Relaxed structures from a DFT study of the reaction Al-O + H2O → Al-OH + H-O of one molecule with one Al-O bond in amorphous MgAl2O4

They can include metastable forms, forms that only their symmetry keeps from distorting, and reference structures, such as a clean host or a free molecule. Many lattices were held, and may come from another functional. Learned potentials proposed many of the starting structures, and made any amorphous part.

A cell of the film after the gas was taken out (30 Al, 15 Mg and 60 O atoms), relaxed in r2SCAN+rVV10:
105
Lattice="10.2582 -0.2571 -0.1185 -0.2601 10.8753 0.1505 -0.1192 0.1544 10.2753" pbc="T T T"
O 8.077 1.388 0.187
O 5.213 2.858 0.162
O 7.474 4.289 0.262
Al 7.112 -0.034 0.476
Al 5.687 4.505 0.525
Mg 0.436 7.185 0.484
O 0.895 1.311 0.608
O 2.507 6.954 0.659
Al 3.731 10.63 1.11
Al 7.934 2.79 1.196
Mg 0.817 3.291 1.169
O 2.51 4.324 1.196
O 5.482 8.127 1.182
Mg 9.576 10.101 1.19
O 5.598 0.309 1.314
O 3.224 1.297 1.275
Al 5.089 2.002 1.68
O 0.141 8.68 1.723
O 2.951 9.28 1.761
O 7.695 9.841 1.761
O 9.413 3.162 2.017
O 9.987 5.898 1.977
O 5.056 4.875 2.142
Mg 3.677 7.512 2.189
Al 1.763 1.131 2.434
O 6.681 2.553 2.389
Al 6.701 8.574 2.439
Al 9.42 7.435 2.685
Al 3.162 3.896 2.799
O 7.715 7.245 2.81
O 0.274 0.223 2.862
O 1.662 2.817 3.035
Al 9.466 4.613 2.998
O 4.234 2.492 3.158
Mg 1.587 9.139 3.273
Al 6.136 5.051 3.544
O 7.809 4.525 3.598
O 2.656 0.155 3.74
O 2.591 7.447 3.838
Al 9.568 0.263 4.141
O 7.972 1.081 4.111
Al 7.297 2.75 4.135
O 6.129 9.101 4.084
O 5.472 6.468 4.22
Al 3.895 1.203 4.329
O -0.104 8.133 4.349
O 3.151 4.647 4.504
O 0.178 4.955 4.585
O 5.835 3.696 4.838
O 5.469 0.717 4.903
Mg 1.088 6.739 4.948
Mg 1.326 3.294 4.958
O 8.481 9.793 5.05
Al 6.78 10.543 4.978
Mg 3.743 6.584 5.121
Al 6.305 7.674 5.176
O 0.271 1.527 5.375
O 3.15 2.207 5.641
Al 4.201 3.674 5.594
O 8.193 3.077 5.728
Al 9.367 8.412 5.816
Mg 9.177 4.87 6.048
O 7.774 7.184 5.985
Mg 1.901 0.399 6.364
Al 9.434 2.032 6.42
O 4.974 7.695 6.36
O 0.535 9.642 6.597
Al 5.279 0.495 6.712
O -0.155 6.837 6.746
O 2.486 7.34 6.701
O 6.471 10.331 6.788
O 3.531 10.368 6.839
O 0.358 3.62 6.937
Mg 6.621 3.585 6.851
O 4.64 4.582 7.047
Al 3.688 8.643 7.127
O 5.454 2.064 7.447
O 8.659 1.042 7.591
O 8.687 8.771 7.627
O 7.87 4.949 7.698
Al 8.143 7.001 7.859
Al 1.159 7.094 7.868
Mg 5.018 6.342 7.955
Al 7.709 10.257 8.143
O 1.134 0.666 8.266
Al 0.049 9.873 8.351
Al 1.098 3.937 8.474
Mg 4.338 3.201 8.62
O 1.717 5.585 8.753
O 6.609 7.223 8.779
O 4.124 8.242 8.822
O 2.424 2.901 8.979
O 1.009 8.462 9.007
Mg 9.585 1.322 9.313
Al 8.617 4.811 9.318
O 9.269 6.424 9.26
O 6.404 10.04 9.437
O 9.94 3.546 9.477
O 9.101 10.214 9.519
Al 2.146 1.237 9.653
O 4.478 5.431 9.65
Al 5.692 8.408 9.692
O 3.057 10.76 9.731
Mg 2.626 8.835 10.03
Al 2.813 5.616 10.218

A cell of the film after the reaction (30 Al, 2 H, 15 Mg and 61 O atoms), relaxed in r2SCAN+rVV10:
108
Lattice="10.5598 -0.0863 -0.0807 -0.0863 10.4013 -0.0627 -0.0807 -0.0627 10.5396" pbc="T T T"
Al 0.33 9.261 -0.056
O 6.016 5.759 -0.007
O -0.024 3.425 0.521
H 2.208 5.162 0.491
O 1.921 8.771 0.554
Mg 2.8 0.123 0.791
O 2.949 4.561 0.752
O 7.53 3.193 0.919
Al 9.004 4.147 0.884
O 0.828 6.143 1.013
O 2.653 2.084 1.234
O 5.768 8.683 1.327
O 10.028 9.478 1.392
Al 9.469 0.705 1.51
Al 1.969 7.393 1.548
Mg 5.392 6.77 1.579
Al 1.093 2.849 1.723
O 3.464 6.647 2.025
O 5.517 1.398 2.19
Al 6.998 2.296 2.323
Al 5.343 10.047 2.34
O 0.188 1.608 2.513
O 9.289 4.842 2.46
O 3.538 10.113 2.495
O 8.082 0.882 2.597
Al 3.205 4.991 2.635
Al 0.274 5.688 2.718
O 1.496 4.203 2.837
Mg 3.843 2.062 2.929
O 4.59 3.971 2.947
O 1.009 7.422 3.112
Mg 10.323 8.963 3.312
O 6.106 6.385 3.37
O 7.146 3.401 3.709
O 8.445 8.526 3.803
O 6.127 9.735 3.85
Al 5.937 4.666 3.877
Al 7.854 10.272 4.04
Al 2.996 9.614 4.098
Mg 8.897 4.268 4.337
Al 7.206 7.423 4.366
O 1.301 9.891 4.429
Mg 0.55 1.352 4.453
O 2.477 2.33 4.473
O 2.94 5.391 4.457
O 0.344 5.569 4.583
Al 1.865 6.838 4.64
O 3.252 7.993 4.628
Al 1.496 4.028 4.838
O 9.508 0.281 4.879
O 10.457 3.032 5.114
O 8.143 6.072 5.117
O 4.13 0.228 5.18
Mg 4.652 6.874 5.372
O 5.725 5.048 5.613
O 6.161 8.077 5.71
Al 5.649 9.846 5.708
O 7.233 0.515 5.816
Al 3.291 1.626 5.938
Mg 9.765 6.841 5.999
O 1.154 7.29 6.19
O 8.13 3.725 6.354
Mg 1.08 9.368 6.406
Mg 6.629 2.363 6.548
O 2.128 3.989 6.502
Mg 4.024 4.489 6.495
Al 8.921 0.012 6.598
Al 7.342 5.347 6.639
O 4.612 2.554 6.65
Al 9.714 3.016 6.748
O 9.701 8.785 6.672
O 2.024 0.851 6.938
O 3.798 6.458 7.11
O 9.574 1.43 7.487
O 5.052 10.188 7.463
O 8.502 6.497 7.635
Al 2.202 7.029 7.576
O 2.33 8.758 7.895
O 8.031 9.815 8.061
O -0.08 3.892 8.18
Al 1.687 4.165 8.17
O 6.437 5.107 8.198
Al 8.76 8.207 8.252
H 4.166 3.538 8.443
Al 3.92 9.194 8.378
O 6.804 1.997 8.499
Al 2.062 0.861 8.668
O 3.632 4.328 8.674
O 1.575 5.877 8.723
Mg 4.708 6.047 8.9
Al 5.253 1.083 8.973
Al 7.773 0.692 9.231
O 1.952 2.592 9.155
O 10.143 7.942 9.332
O 4.707 8.002 9.34
O 3.583 0.277 9.439
Mg 10.35 2.114 9.354
Al 7.38 6.079 9.423
O 7.473 7.822 9.583
Mg -0.112 6.073 9.716
O 0.877 0.329 9.818
Mg 6.364 3.655 9.869
O 6.297 0.031 10.015
O 4.789 2.5 9.961
O 8.704 5.206 10.125
Al 6.099 8.701 10.178
O 8.979 1.055 10.398
Al 3.212 3.047 10.371

A cell of the film after the gas was taken out (30 Al, 15 Mg and 60 O atoms), relaxed in r2SCAN+rVV10:
105
Lattice="10.5598 -0.0863 -0.0807 -0.0863 10.4013 -0.0627 -0.0807 -0.0627 10.5396" pbc="T T T"
Al 0.291 9.354 -0.03
O 6.04 5.903 0.121
O 3.413 4.75 0.175
O 10.472 3.303 0.369
O 1.886 8.842 0.539
Mg 2.819 0.157 0.796
O 7.52 3.192 0.87
Al 8.989 4.172 0.879
O 0.73 6.297 1.049
O 2.676 2.181 1.207
O 5.831 8.787 1.35
Al 9.436 0.733 1.545
O 10.038 9.526 1.458
Al 1.939 7.466 1.555
Al 1.059 2.901 1.658
Mg 5.458 6.915 1.697
Al 3.301 4.986 1.933
O 3.476 6.725 1.939
O 5.441 1.455 2.195
Al 6.947 2.337 2.293
Al 5.304 10.101 2.365
O 0.181 1.68 2.505
O 1.703 4.324 2.525
O 9.387 4.748 2.477
O 3.506 10.057 2.493
O 8.025 0.917 2.601
Al 0.363 5.666 2.696
O 4.535 4.099 2.827
Mg 3.807 2.22 2.959
O 1.087 7.437 3.186
O 6.131 6.395 3.42
Mg 10.314 8.946 3.377
O 7.063 3.438 3.678
O 8.407 8.506 3.83
Al 5.844 4.705 3.879
O 6.086 9.729 3.857
Al 7.816 10.253 4.018
Al 2.991 9.552 4.112
Mg 8.875 4.244 4.322
Mg 0.55 1.353 4.446
Al 7.205 7.386 4.441
O 2.495 2.385 4.52
O 0.487 5.461 4.519
O 1.31 9.894 4.463
Al 1.942 6.743 4.674
O 3.289 7.96 4.749
O 9.492 0.263 4.821
O 3.025 5.323 4.84
Al 1.614 4.037 4.996
O 4.113 0.209 5.157
O -0.056 3.108 5.226
O 8.179 6.036 5.157
Mg 4.608 6.78 5.607
O 5.737 5.003 5.665
Al 5.619 9.799 5.698
O 7.219 0.476 5.792
O 6.131 8.036 5.756
Al 3.281 1.565 5.956
Mg 9.768 6.82 6.057
O 1.161 7.187 6.216
O 8.104 3.66 6.293
Mg 1.109 9.3 6.435
Mg 6.623 2.326 6.46
Mg 4.032 4.377 6.538
Al 8.915 -0.047 6.55
O 9.707 8.751 6.649
O 4.62 2.447 6.695
Al 9.651 2.907 6.698
O 2.122 3.861 6.713
Al 7.352 5.29 6.698
O 2.016 0.804 6.956
O 9.62 1.326 7.434
O 4.987 10.126 7.432
O 3.795 6.184 7.454
Al 2.188 6.912 7.627
O 8.499 6.483 7.654
O 2.337 8.643 7.898
O 7.984 9.784 7.996
O 10.245 3.695 8.126
Al 1.364 4.136 8.226
Al 8.716 8.199 8.246
O 6.48 5.021 8.29
O 6.861 1.945 8.404
Al 3.859 9.202 8.441
Al 2.024 0.973 8.669
O 1.418 5.809 8.735
Al 5.206 1.133 8.764
O 2.019 2.718 9.128
Al 7.692 0.604 9.211
Mg 10.178 2.03 9.347
O 10.097 8.052 9.346
O 3.524 0.341 9.409
Mg 4.446 6.009 9.405
Al 7.309 6.106 9.495
O 7.412 7.862 9.545
O 4.59 8.029 9.467
O 4.785 2.599 9.68
Mg 6.457 3.558 9.707
Mg 10.398 6.137 9.749
O 0.848 0.44 9.835
O 6.168 0.052 9.926
O 8.686 5.3 10.192
Al 6.041 8.726 10.181
Al 3.284 3.017 10.341
O 8.89 0.944 10.405

A cell of the film with the gas or its products, at a minimum along the reaction's path (30 Al, 2 H, 15 Mg and 61 O atoms), relaxed in r2SCAN+rVV10:
108
Lattice="10.2582 -0.2571 -0.1185 -0.2601 10.8753 0.1505 -0.1192 0.1544 10.2753" pbc="T T T"
O 5.342 2.814 0.02
O 7.638 4.19 0.132
O 8.202 1.306 0.201
Al 5.88 4.477 0.37
Mg 0.546 7.135 0.51
Al 7.286 -0.118 0.579
O 1 1.272 0.619
O 2.627 6.84 0.747
Mg 0.944 3.242 1.14
O 3.336 1.27 1.226
Al 8.073 2.755 1.153
O 5.65 8.09 1.214
Mg 9.726 10.06 1.195
Al 3.787 10.539 1.193
O 5.694 0.263 1.252
O 2.7 4.227 1.25
Al 5.177 1.988 1.591
O 0.281 8.64 1.767
O 7.866 9.762 1.85
O 5.517 5.214 1.88
O 3.208 9.108 1.878
O 9.543 3.139 1.98
O 10.071 5.874 1.978
O 6.765 2.572 2.279
Mg 3.887 7.309 2.324
Al 1.805 1.072 2.4
Al 6.774 8.582 2.501
Al 9.537 7.397 2.71
O 7.767 7.143 2.765
O 0.291 0.248 2.857
Al 3.155 3.744 2.891
O 1.688 2.73 3.039
Al 9.653 4.553 3.004
O 4.342 2.44 3.098
Al 6.665 5.672 3.12
Mg 1.807 9.018 3.301
O 7.97 4.57 3.53
O 2.754 0.077 3.609
O 2.723 7.329 3.957
Al 9.582 0.322 4.117
O 7.979 1.141 4.094
Al 7.302 2.867 4.051
O 5.571 6.568 4.134
O 6.25 9.144 4.113
Al 3.95 1.141 4.277
O -0.06 8.102 4.388
O 3.228 4.496 4.503
O 0.345 4.953 4.588
O 5.936 3.683 4.821
O 5.48 0.673 4.932
Mg 1.449 3.255 5.001
Al 6.818 10.62 5.038
Mg 1.208 6.77 5.067
O 8.54 9.864 5.1
Mg 3.9 6.319 5.227
Al 6.306 7.743 5.231
O 0.32 1.519 5.373
O 3.136 2.11 5.558
Al 4.374 3.525 5.636
O 8.334 3.124 5.66
Al 9.415 8.464 5.831
Mg 9.353 4.834 6.026
O 7.813 7.241 5.965
Mg 1.954 0.418 6.378
Al 9.492 2.038 6.406
O 4.992 7.747 6.371
Mg 6.751 3.78 6.637
O 0.613 9.627 6.633
Al 5.271 0.645 6.783
O 4.518 4.882 6.836
O -0.108 6.819 6.789
O 2.521 7.344 6.811
O 0.459 3.605 6.933
O 3.555 10.398 6.859
O 6.518 10.448 6.855
O 5.277 2.485 7.029
Al 3.702 8.678 7.152
O 8.737 1.067 7.615
O 8.015 4.967 7.636
O 8.762 8.755 7.647
Al 8.25 6.957 7.819
Mg 5.014 6.436 7.933
Al 1.191 7.049 7.95
Al 7.821 10.258 8.138
O 1.214 0.68 8.277
Al 0.177 9.845 8.393
Mg 4.325 3.494 8.489
Al 1.203 3.889 8.466
O 5.283 0.766 8.657
O 1.79 5.533 8.819
O 6.707 7.116 8.782
O 4.258 8.241 8.857
O 2.53 2.875 8.987
O 1.099 8.42 9.084
H 5.573 1.554 9.167
Al 8.772 4.762 9.244
O 9.407 6.381 9.248
H 5.435 10.82 9.188
Mg 9.719 1.286 9.302
O 10.057 3.478 9.461
O 4.537 5.316 9.529
O 6.607 9.907 9.533
O 9.221 10.19 9.534
Al 2.261 1.192 9.671
Al 5.836 8.297 9.741
O 2.934 10.571 9.885
Mg 2.75 8.689 10.132
Al 2.928 5.531 10.259

A cell of the film with the gas or its products, at a minimum along the reaction's path (30 Al, 2 H, 15 Mg and 61 O atoms), relaxed in r2SCAN+rVV10:
108
Lattice="10.2582 -0.2571 -0.1185 -0.2601 10.8753 0.1505 -0.1192 0.1544 10.2753" pbc="T T T"
O 5.334 2.804 0.036
O 7.645 4.177 0.127
O 8.18 1.298 0.179
Al 5.889 4.471 0.362
Al 7.23 -0.131 0.496
Mg 0.556 7.14 0.508
O 0.982 1.273 0.631
O 2.638 6.833 0.733
Al 8.08 2.737 1.145
Mg 0.945 3.244 1.147
O 3.3 1.255 1.223
O 5.61 8.12 1.207
Mg 9.685 10.055 1.2
O 5.684 0.263 1.295
O 2.701 4.223 1.258
Al 3.789 10.535 1.294
Al 5.211 1.994 1.61
O 0.249 8.633 1.759
O 3.116 9.098 1.846
O 7.828 9.804 1.832
O 5.529 5.21 1.869
O 9.543 3.126 1.984
O 10.078 5.861 1.975
O 6.785 2.576 2.289
Mg 3.867 7.317 2.311
Al 1.801 1.066 2.416
Al 6.768 8.601 2.48
O 7.757 7.152 2.735
Al 9.528 7.381 2.704
O 0.316 0.205 2.873
Al 3.16 3.734 2.895
O 1.689 2.723 3.048
Al 9.662 4.543 3.006
O 4.344 2.424 3.094
Al 6.676 5.674 3.106
Mg 1.755 9.013 3.31
O 7.981 4.578 3.537
O 2.797 0.066 3.59
O 2.73 7.332 3.953
Al 9.598 0.305 4.125
O 8.002 1.135 4.102
Al 7.326 2.863 4.057
O 5.586 6.549 4.138
O 6.252 9.135 4.107
Al 3.973 1.131 4.291
O -0.052 8.087 4.379
O 3.243 4.483 4.505
O 0.36 4.942 4.587
O 5.95 3.661 4.824
O 5.498 0.66 4.946
Mg 1.464 3.25 5.011
Al 6.834 10.608 5.033
Mg 1.221 6.76 5.067
O 8.552 9.841 5.086
Mg 3.914 6.308 5.217
Al 6.321 7.731 5.224
O 0.342 1.505 5.374
O 3.153 2.1 5.566
Al 4.394 3.509 5.642
O 8.356 3.121 5.658
Al 9.428 8.449 5.833
Mg 9.367 4.832 6.025
O 7.827 7.229 5.963
Mg 1.982 0.412 6.393
Al 9.508 2.028 6.4
O 5.008 7.728 6.364
Mg 6.772 3.769 6.64
O 0.626 9.629 6.624
Al 5.321 0.616 6.815
O 4.523 4.861 6.841
O -0.085 6.815 6.781
O 2.534 7.332 6.801
O 6.555 10.432 6.843
O 0.479 3.591 6.934
O 3.578 10.386 6.88
O 5.318 2.467 7.042
Al 3.721 8.66 7.139
O 8.774 1.045 7.608
O 8.036 4.959 7.634
O 8.786 8.736 7.646
Al 8.251 6.95 7.824
Mg 5.018 6.42 7.933
Al 1.207 7.045 7.948
Al 7.832 10.234 8.148
O 1.292 0.643 8.304
Al 0.195 9.838 8.388
Mg 4.342 3.481 8.484
Al 1.212 3.884 8.47
O 5.276 0.694 8.684
O 1.799 5.527 8.816
O 6.704 7.081 8.785
O 4.263 8.229 8.844
O 2.54 2.875 9.007
H 4.446 0.189 9.095
O 1.135 8.426 9.08
H 5.444 1.52 9.182
Al 8.783 4.76 9.246
O 9.424 6.378 9.245
Mg 9.71 1.282 9.31
O 4.54 5.297 9.524
O 6.703 9.827 9.521
O 9.275 10.189 9.527
O -0.192 3.731 9.582
Al 2.259 1.211 9.719
Al 5.851 8.306 9.722
O 3.082 10.612 9.88
Mg 2.786 8.688 10.122
Al 2.935 5.517 10.257

A cell of the film with the gas or its products, at a minimum along the reaction's path (30 Al, 2 H, 15 Mg and 61 O atoms), relaxed in r2SCAN+rVV10:
108
Lattice="10.2582 -0.2571 -0.1185 -0.2601 10.8753 0.1505 -0.1192 0.1544 10.2753" pbc="T T T"
O 5.289 2.839 0.08
O 7.637 4.179 0.122
O 8.281 1.33 0.238
Al 7.093 0.031 0.275
Al 5.884 4.48 0.376
Mg 0.519 7.194 0.503
O 0.967 1.253 0.613
O 2.594 6.889 0.734
Mg 0.945 3.231 1.142
Al 8.096 2.765 1.173
O 5.546 8.043 1.238
Mg 9.577 10.156 1.163
Al 3.789 10.586 1.195
O 5.669 0.289 1.344
O 3.275 1.275 1.255
O 2.683 4.266 1.278
Al 5.194 2.008 1.645
O 7.686 9.834 1.581
O 0.187 8.721 1.72
O 3.112 9.174 1.841
O 5.551 5.247 1.866
O 9.553 3.197 1.996
O 10.031 5.938 1.974
O 6.778 2.624 2.299
Mg 3.814 7.374 2.305
Al 1.777 1.055 2.422
Al 6.717 8.695 2.425
O 7.73 7.254 2.724
Al 9.5 7.465 2.685
O 0.249 0.239 2.858
Al 3.144 3.731 2.899
O 1.679 2.722 3.044
Al 9.64 4.614 3.005
O 4.338 2.43 3.132
Al 6.688 5.766 3.076
Mg 1.741 9.063 3.304
O 7.952 4.639 3.557
O 2.728 0.085 3.669
O 2.711 7.367 3.95
Al 9.568 0.334 4.131
O 7.96 1.148 4.102
Al 7.308 2.898 4.064
O 6.229 9.164 4.085
O 5.576 6.543 4.156
Al 3.954 1.133 4.322
O -0.063 8.131 4.364
O 3.233 4.484 4.507
O 0.353 4.987 4.576
O 5.936 3.575 4.935
O 5.461 0.655 5.025
Mg 1.454 3.276 4.995
Al 6.792 10.63 5.031
Mg 1.202 6.8 5.063
O 8.522 9.863 5.095
Mg 3.89 6.31 5.191
Al 6.301 7.75 5.209
O 0.339 1.526 5.356
O 3.122 2.105 5.589
O 8.376 3.135 5.628
Al 4.35 3.495 5.684
Al 9.415 8.465 5.818
O 7.806 7.233 5.945
Mg 9.334 4.859 5.992
Mg 1.987 0.432 6.397
Al 9.537 2.066 6.378
O 4.992 7.728 6.368
O 0.61 9.656 6.613
Mg 6.797 3.622 6.713
O -0.115 6.836 6.772
O 2.5 7.361 6.805
Al 5.349 0.61 6.929
O 0.49 3.624 6.92
O 4.425 4.824 6.879
O 6.546 10.393 6.854
O 3.617 10.396 7.013
O 5.235 2.412 7.175
Al 3.712 8.652 7.174
O 8.767 1.08 7.554
O 8.042 4.921 7.619
O 8.778 8.716 7.622
Al 8.251 6.92 7.788
Mg 4.988 6.369 7.891
Al 1.173 7.057 7.955
Al 7.888 10.25 8.056
O 1.241 0.659 8.299
Al 0.182 9.855 8.373
Mg 4.285 3.498 8.546
Al 1.204 3.913 8.466
O 1.79 5.553 8.824
O 6.699 6.945 8.79
O 6.026 0.811 8.939
O 4.246 8.15 8.868
O 2.499 2.884 9.026
H 5.791 10.069 8.992
O 1.102 8.453 9.075
H 5.695 1.683 9.219
Al 8.775 4.759 9.241
O 9.425 6.378 9.219
Mg 9.718 1.316 9.27
O 6.575 9.61 9.393
O 9.163 10.219 9.456
O -0.196 3.743 9.573
O 4.522 5.335 9.556
Al 2.265 1.197 9.698
Al 5.784 8.034 9.799
O 3.095 10.657 9.821
Mg 2.754 8.754 10.109
Al 2.908 5.565 10.279

A cell of the film after the reaction (30 Al, 2 H, 15 Mg and 61 O atoms), relaxed in r2SCAN+rVV10:
108
Lattice="10.2582 -0.2571 -0.1185 -0.2601 10.8753 0.1505 -0.1192 0.1544 10.2753" pbc="T T T"
O 5.328 2.832 0.099
O 7.647 4.16 0.145
Al 7.217 -0.029 0.408
O 8.42 1.282 0.421
Al 5.876 4.479 0.361
Mg 0.493 7.208 0.488
O 1.018 1.266 0.619
O 2.557 6.938 0.659
Mg 0.928 3.247 1.139
Al 3.833 10.614 1.121
Al 8.113 2.77 1.222
O 2.629 4.319 1.245
O 5.445 8.062 1.247
Mg 9.616 10.23 1.21
O 5.71 0.274 1.343
O 3.337 1.293 1.262
Al 5.222 2.009 1.645
O 0.129 8.729 1.694
O 2.98 9.284 1.753
O 7.747 9.817 1.782
O 5.532 5.196 1.877
O 9.571 3.218 2.038
O 10.016 5.953 1.977
Mg 3.675 7.503 2.208
O 6.795 2.603 2.339
Al 1.848 1.086 2.408
Al 6.664 8.647 2.437
O 7.677 7.203 2.67
Al 9.442 7.479 2.66
Al 3.149 3.8 2.842
O 0.353 0.208 2.89
O 1.714 2.752 3.044
Al 9.631 4.642 3.025
O 4.348 2.518 3.114
Al 6.667 5.728 3.072
Mg 1.623 9.173 3.27
O 7.943 4.632 3.594
O 2.754 0.139 3.698
O 2.628 7.474 3.875
Al 9.6 0.307 4.124
O 7.999 1.128 4.1
Al 7.342 2.866 4.09
O 6.185 9.1 4.094
O 5.589 6.473 4.203
Al 3.976 1.208 4.284
O -0.143 8.13 4.349
O 3.242 4.608 4.451
O 0.352 5.004 4.591
O 5.472 0.615 4.907
Mg 1.435 3.284 4.987
O 5.946 3.444 4.99
Mg 1.141 6.838 5.032
O 8.515 9.836 5.038
Al 6.821 10.58 4.968
Mg 3.82 6.482 5.053
Al 6.284 7.715 5.235
O 0.368 1.511 5.351
Al 4.322 3.63 5.532
O 3.215 2.185 5.598
O 8.388 3.113 5.638
Al 9.351 8.456 5.833
Mg 9.298 4.853 6.004
O 7.783 7.229 5.97
Mg 1.951 0.382 6.352
Al 9.554 2.047 6.379
O 4.941 7.651 6.356
O 0.552 9.639 6.592
Al 5.292 0.456 6.715
O 2.466 7.322 6.736
Mg 6.769 3.502 6.775
O -0.162 6.849 6.771
O 6.496 10.285 6.769
O 0.507 3.611 6.906
O 3.547 10.327 6.888
O 4.572 4.578 6.984
Al 3.681 8.602 7.151
O 5.488 2.068 7.434
O 8.776 1.072 7.548
O 8.028 4.881 7.627
O 8.694 8.767 7.651
Al 8.194 6.933 7.808
Mg 4.971 6.252 7.858
Al 1.146 7.071 7.919
Al 7.672 10.349 8.162
O 1.218 0.648 8.274
Al 0.073 9.872 8.345
Al 1.219 3.912 8.45
Mg 4.375 3.26 8.57
H 6.321 1.341 8.663
O 1.766 5.57 8.785
O 6.614 6.875 8.765
O 4.194 8.171 8.838
O 6.593 0.454 8.993
O 2.51 2.877 9.003
O 1.053 8.473 9.024
Al 8.762 4.754 9.243
O 9.353 6.402 9.242
Mg 9.715 1.319 9.282
O 9.175 10.236 9.523
O -0.186 3.749 9.566
O 4.503 5.345 9.571
Al 2.26 1.202 9.651
O 6.957 9.253 9.688
O 3.167 10.73 9.736
Al 5.698 8.001 9.779
H 7.837 8.909 9.945
Mg 2.687 8.833 10.034
Al 2.888 5.594 10.235

A cell of the film after the gas was taken out (30 Al, 15 Mg and 60 O atoms), relaxed in r2SCAN+rVV10:
105
Lattice="10.2582 -0.2571 -0.1185 -0.2601 10.8753 0.1505 -0.1192 0.1544 10.2753" pbc="T T T"
O 8.198 1.363 0.191
O 5.311 2.889 0.171
O 7.633 4.236 0.179
Al 5.863 4.536 0.408
Al 7.21 -0.041 0.463
Mg 0.54 7.159 0.482
O 0.987 1.265 0.613
O 2.6 6.925 0.663
Mg 0.929 3.249 1.137
Al 3.837 10.617 1.133
Al 8.051 2.781 1.179
O 5.556 8.199 1.162
Mg 9.68 10.102 1.173
O 5.706 0.321 1.325
O 3.311 1.281 1.284
O 2.644 4.318 1.259
Al 5.211 2.033 1.678
O 0.21 8.658 1.717
O 3.045 9.259 1.773
O 7.805 9.828 1.755
O 5.512 5.266 1.919
O 9.532 3.149 2.005
O 10.047 5.876 1.973
Mg 3.773 7.471 2.181
Al 1.84 1.086 2.433
O 6.795 2.597 2.366
Al 6.743 8.641 2.424
O 7.73 7.187 2.678
Al 9.504 7.408 2.667
O 0.349 0.191 2.866
Al 3.134 3.813 2.875
Al 9.635 4.566 3.019
O 4.33 2.523 3.139
O 1.694 2.762 3.061
Al 6.701 5.728 3.094
Mg 1.698 9.126 3.276
O 7.953 4.602 3.614
O 2.753 0.146 3.728
O 2.686 7.431 3.852
Al 9.621 0.291 4.12
O 8.02 1.113 4.11
Al 7.343 2.843 4.123
O 6.242 9.09 4.082
O 5.641 6.461 4.239
Al 3.992 1.208 4.316
O -0.085 8.085 4.348
O 3.249 4.61 4.5
O 0.339 4.955 4.596
O 5.492 0.591 4.916
Mg 1.433 3.26 5.028
O 5.942 3.382 5.034
Mg 1.191 6.769 5.015
O 8.556 9.813 5.039
Al 6.851 10.568 4.982
Mg 3.866 6.49 5.075
Al 6.334 7.716 5.249
O 0.366 1.495 5.368
O 3.225 2.186 5.631
Al 4.333 3.638 5.582
O 8.375 3.096 5.686
Al 9.416 8.429 5.816
Mg 9.253 4.863 6.005
O 7.838 7.225 5.972
Mg 1.987 0.374 6.348
Al 9.546 2.02 6.408
O 4.985 7.657 6.365
O 0.611 9.618 6.586
Al 5.328 0.435 6.734
O 2.499 7.292 6.708
Mg 6.749 3.432 6.849
O -0.124 6.822 6.77
O 6.55 10.29 6.787
O 0.503 3.581 6.932
O 3.572 10.316 6.875
O 4.674 4.553 7.046
Al 3.694 8.59 7.138
O 8.74 1.044 7.577
O 5.536 1.96 7.551
O 8.773 8.76 7.63
O 7.973 4.923 7.665
Al 8.247 6.971 7.834
Mg 5.1 6.298 7.925
Al 1.19 7.046 7.908
Al 7.796 10.251 8.134
O 1.234 0.644 8.268
Al 0.141 9.853 8.347
Al 1.226 3.902 8.468
Mg 4.428 3.193 8.617
O 1.793 5.555 8.792
O 6.699 7.192 8.767
O 4.199 8.208 8.819
O 2.525 2.875 9.026
O 1.1 8.449 9.017
O 9.398 6.389 9.237
Mg 9.692 1.304 9.292
Al 8.759 4.766 9.257
O 6.503 10.025 9.431
O 9.193 10.205 9.508
O -0.195 3.752 9.575
O 4.548 5.377 9.577
Al 2.253 1.201 9.661
Al 5.775 8.398 9.662
O 3.164 10.732 9.752
Mg 2.727 8.815 10.04
Al 2.929 5.583 10.233
